Relaxed surfaces of Y5N6Lu2F2 (R-3m)

Miller indices refer to the conventional cell with roughly a = 3.5 Å, c = 61.2 Å. A slab's termination, or an adsorbate's site, needn't be the most stable one. Unless it was free, the lattice is the bulk crystal's, which may come from another functional.

A (0001) slab (2 F, 2 Lu, 6 N and 5 Y atoms), relaxed in r2SCAN+rVV10:
15
Lattice="3.4429 0 0 -1.7215 2.9817 0 0 0 34.1234" pbc="T T F"
F 0 0 7.607
Y 0 1.988 8.833
N 1.721 0.994 10.032
Lu 0 0 11.554
N 0 1.988 12.769
Y 1.721 0.994 14.271
N 0 0 15.636
Y 0 1.988 17.062
N 1.721 0.994 18.487
Y 0 0 19.852
N 0 1.988 21.355
Lu 1.721 0.994 22.57
N 0 0 24.091
Y 0 1.988 25.29
F 1.721 0.994 26.517

A (1 0 -1 10) slab (8 F, 8 Lu, 24 N and 20 Y atoms), relaxed in r2SCAN+rVV10:
60
Lattice="3.4429 0 0 0 22.6911 0 0 0 27.6052" pbc="T T F"
F 0 10.491 7.099
Y 1.721 11.756 7.706
N 0 13.073 8.507
Lu 1.721 14.778 8.925
N 0 16.249 9.221
Y 1.721 18.002 9.411
N 0 19.639 9.657
F 1.721 10.935 9.855
Y 1.721 21.357 9.874
N 0 0.382 10.151
Y 1.721 2.05 10.377
N 0 3.836 10.696
Y 0 12.523 10.7
Lu 1.721 5.353 10.972
N 1.721 14.121 11.149
N 0 7.165 11.19
Y 1.721 8.625 11.338
Lu 0 15.952 11.474
F 0 10.265 11.723
N 1.721 17.524 11.744
Y 0 19.288 11.986
N 1.721 20.983 12.192
Y 0 22.685 12.471
N 1.721 1.713 12.695
Y 0 3.372 13.008
F 0 12.435 13.035
N 1.721 5.169 13.209
Lu 0 6.736 13.527
Y 1.721 13.92 13.511
N 1.721 8.551 13.705
N 0 15.446 13.9
Y 0 10.077 14.094
Lu 1.721 17.261 14.079
N 0 18.828 14.397
F 1.721 11.562 14.57
Y 1.721 20.625 14.597
N 0 22.284 14.91
Y 1.721 1.312 15.134
N 0 3.014 15.413
Y 1.721 4.709 15.619
N 0 6.473 15.861
F 1.721 13.732 15.882
Lu 1.721 8.045 16.131
Y 0 15.372 16.268
N 1.721 16.832 16.415
N 0 9.876 16.456
Lu 0 18.644 16.633
Y 1.721 11.474 16.905
N 1.721 20.161 16.909
Y 0 21.947 17.228
N 1.721 0.924 17.454
Y 0 2.641 17.731
F 0 13.062 17.75
N 1.721 4.359 17.948
Y 0 5.995 18.194
N 1.721 7.748 18.384
Lu 0 9.219 18.68
N 1.721 10.924 19.098
Y 0 12.241 19.899
F 1.721 13.506 20.506

A (10-17) slab (8 F, 8 Lu, 24 N and 20 Y atoms), relaxed in r2SCAN+rVV10:
60
Lattice="3.4429 0 0 -1.7215 21.5524 0 0 0 30.8594" pbc="T T F"
F 0 11.335 6.92
Y 1.721 12.401 7.836
N 0 13.667 8.696
Lu 1.721 15.293 9.375
F 1.721 11.51 9.938
N 0 16.683 9.879
Y 1.721 18.366 10.343
Y 0 12.882 10.822
N 0 19.95 10.816
Y 0 0.05 11.268
N 1.721 14.313 11.507
N 1.721 1.71 11.788
Lu 0 16.019 12.098
Y 0 3.327 12.24
N 1.721 17.544 12.578
N 1.721 5.041 12.81
F 0 12.024 12.974
Y 0 19.241 13.066
Lu 0 6.516 13.3
N 1.721 20.898 13.51
N 1.721 8.259 13.774
Y 1.721 13.632 13.807
Y 1.721 0.986 14.022
Y 0 9.699 14.131
N 0 15.118 14.388
N 0 2.658 14.487
F 1.721 11.221 14.71
Lu 1.721 16.913 14.834
Y 1.721 4.261 15.03
N 0 18.433 15.377
N 0 6.007 15.483
Y 1.721 20.179 15.83
Lu 1.721 7.527 16.025
F 1.721 13.219 16.149
N 1.721 0.23 16.372
N 0 9.322 16.471
Y 0 14.741 16.728
Y 0 1.901 16.837
Y 1.721 10.808 17.052
N 1.721 16.181 17.085
N 1.721 3.542 17.349
Lu 0 17.924 17.559
Y 0 5.199 17.793
F 0 12.416 17.885
N 1.721 19.398 18.049
N 1.721 6.896 18.282
Y 0 21.112 18.619
Lu 0 8.421 18.762
N 0 1.178 19.072
N 1.721 10.126 19.352
Y 1.721 2.837 19.592
N 0 4.49 20.043
Y 0 11.558 20.037
Y 1.721 6.074 20.516
F 1.721 12.929 20.921
N 0 7.757 20.98
Lu 1.721 9.147 21.484
N 0 10.773 22.164
Y 1.721 12.039 23.024
F 0 13.105 23.939

A (10-17) slab (12 F, 12 Lu, 36 N and 30 Y atoms), relaxed in r2SCAN+rVV10:
90
Lattice="3.4429 0 0 -1.7215 21.5524 0 0 0 36.5035" pbc="T T F"
F 0 11.386 6.891
Y 1.721 12.476 7.767
N 0 13.721 8.667
Lu 1.721 15.345 9.358
F 1.721 11.563 9.876
N 0 16.71 9.896
Y 1.721 18.397 10.387
Y 0 12.908 10.769
N 0 19.949 10.862
Y 0 0.047 11.323
N 1.721 14.331 11.473
N 1.721 1.693 11.817
Lu 0 16.049 12.113
Y 0 3.298 12.262
N 1.721 17.55 12.612
N 1.721 5.02 12.811
F 0 12.077 12.933
Y 0 19.245 13.132
Lu 0 6.474 13.28
N 1.721 20.886 13.563
N 1.721 8.229 13.726
Y 1.721 13.649 13.755
Y 0 9.656 14.048
Y 1.721 0.971 14.077
N 0 15.136 14.351
N 0 2.655 14.512
F 1.721 11.194 14.637
Lu 1.721 16.92 14.883
Y 1.721 4.246 15.047
N 0 18.423 15.436
N 0 6.01 15.477
Y 1.721 20.161 15.899
Lu 1.721 7.504 16.004
F 1.721 13.231 16.063
N 1.721 0.246 16.385
N 0 9.277 16.375
Y 0 14.663 16.664
Y 0 1.917 16.866
Y 1.721 10.723 16.938
N 1.721 3.602 17.34
N 1.721 16.131 17.253
F 0 12.154 17.551
Lu 0 17.879 17.684
Y 0 5.24 17.829
N 1.721 19.373 18.235
N 1.721 6.992 18.268
Y 0 21.125 18.675
Lu 0 8.485 18.82
F 0 14.211 18.952
N 0 1.211 19.163
N 1.721 10.234 19.251
Y 1.721 2.896 19.637
Y 1.721 15.642 19.565
Y 0 11.702 19.839
N 0 4.567 20.118
N 0 17.088 20.128
F 1.721 13.134 20.44
Lu 1.721 18.861 20.499
Y 1.721 6.204 20.605
N 0 20.355 21.027
N 0 7.942 21.068
Y 0 0.567 21.457
Lu 1.721 9.445 21.621
F 1.721 15.171 21.867
N 1.721 2.158 21.991
N 0 11.228 22.152
Y 0 3.841 22.427
Y 0 16.709 22.456
Y 1.721 12.716 22.749
N 1.721 18.136 22.777
N 1.721 5.479 22.941
Lu 0 19.891 23.224
Y 0 7.12 23.372
F 0 14.288 23.571
N 1.721 21.345 23.693
N 1.721 8.815 23.892
Y 1.721 1.515 24.242
Lu 0 10.316 24.391
N 0 3.119 24.686
N 1.721 12.034 25.031
Y 1.721 4.766 25.18
N 0 6.415 25.641
Y 0 13.456 25.734
Y 1.721 7.968 26.116
N 0 9.655 26.607
F 1.721 14.802 26.628
Lu 1.721 11.02 27.145
N 0 12.644 27.837
Y 1.721 13.889 28.737
F 0 14.978 29.613

A (1 0 -1 16) slab (10 F, 10 Lu, 30 N and 25 Y atoms), relaxed in r2SCAN+rVV10 with the first 15 atoms held:
75
Lattice="3.4429 0 0 0 25.8647 0 0 0 25.5038" pbc="T T F"
Y 1.721 0.985 12.4
N 0 25.293 12.353
F 0 2.534 12.452
N 0 21.916 12.466
Lu 1.721 23.483 12.504
Y 1.721 20.12 12.605
N 0 18.433 12.66
N 0 14.964 12.844
Y 1.721 16.699 12.752
Y 1.721 13.278 12.898
Lu 1.721 9.914 13
N 0 11.482 13.038
F 0 4.999 13.051
Y 1.721 6.548 13.104
N 0 8.104 13.151
F 0 24.611 7.646
Y 1.721 23.023 7.687
N 0 21.555 7.781
N 0 18.247 7.92
Lu 1.721 19.79 7.912
N 0 14.778 8.043
Y 1.721 16.461 7.952
F 0 1.629 8.129
Y 1.721 13.063 8.109
Y 1.721 3.065 8.178
N 0 11.317 8.214
Y 1.721 9.686 8.295
N 0 7.879 8.443
N 0 4.573 8.5
Lu 1.721 6.393 8.467
N 1.721 23.424 9.957
Y 0 25.002 9.963
F 1.721 0.647 10.057
N 1.721 20.059 10.146
Lu 0 21.644 10.17
N 1.721 16.591 10.296
Y 0 18.271 10.285
Y 0 14.866 10.409
F 1.721 3.134 10.512
N 1.721 13.153 10.456
Y 0 11.466 10.578
Y 0 4.673 10.749
Lu 0 8.119 10.723
N 1.721 9.695 10.666
N 1.721 6.283 10.783
N 1.721 1.25 14.721
Y 0 2.86 14.755
N 1.721 23.702 14.838
Lu 0 25.278 14.78
Y 0 21.932 14.925
F 1.721 4.398 14.992
N 1.721 20.245 15.048
Y 0 18.531 15.095
Y 0 15.127 15.219
N 1.721 16.806 15.208
Lu 0 11.753 15.334
F 1.721 6.885 15.446
N 1.721 13.339 15.358
Y 0 8.396 15.541
N 1.721 9.974 15.546
Lu 1.721 1.14 17.037
N 0 2.96 17.003
N 0 25.518 17.061
Y 1.721 23.711 17.208
Y 1.721 4.468 17.326
N 0 22.081 17.29
F 0 5.904 17.375
Y 1.721 20.334 17.395
N 0 18.619 17.461
Lu 1.721 13.607 17.591
N 0 15.15 17.584
Y 1.721 16.936 17.552
N 0 11.843 17.723
Y 1.721 10.374 17.817
F 0 8.787 17.858
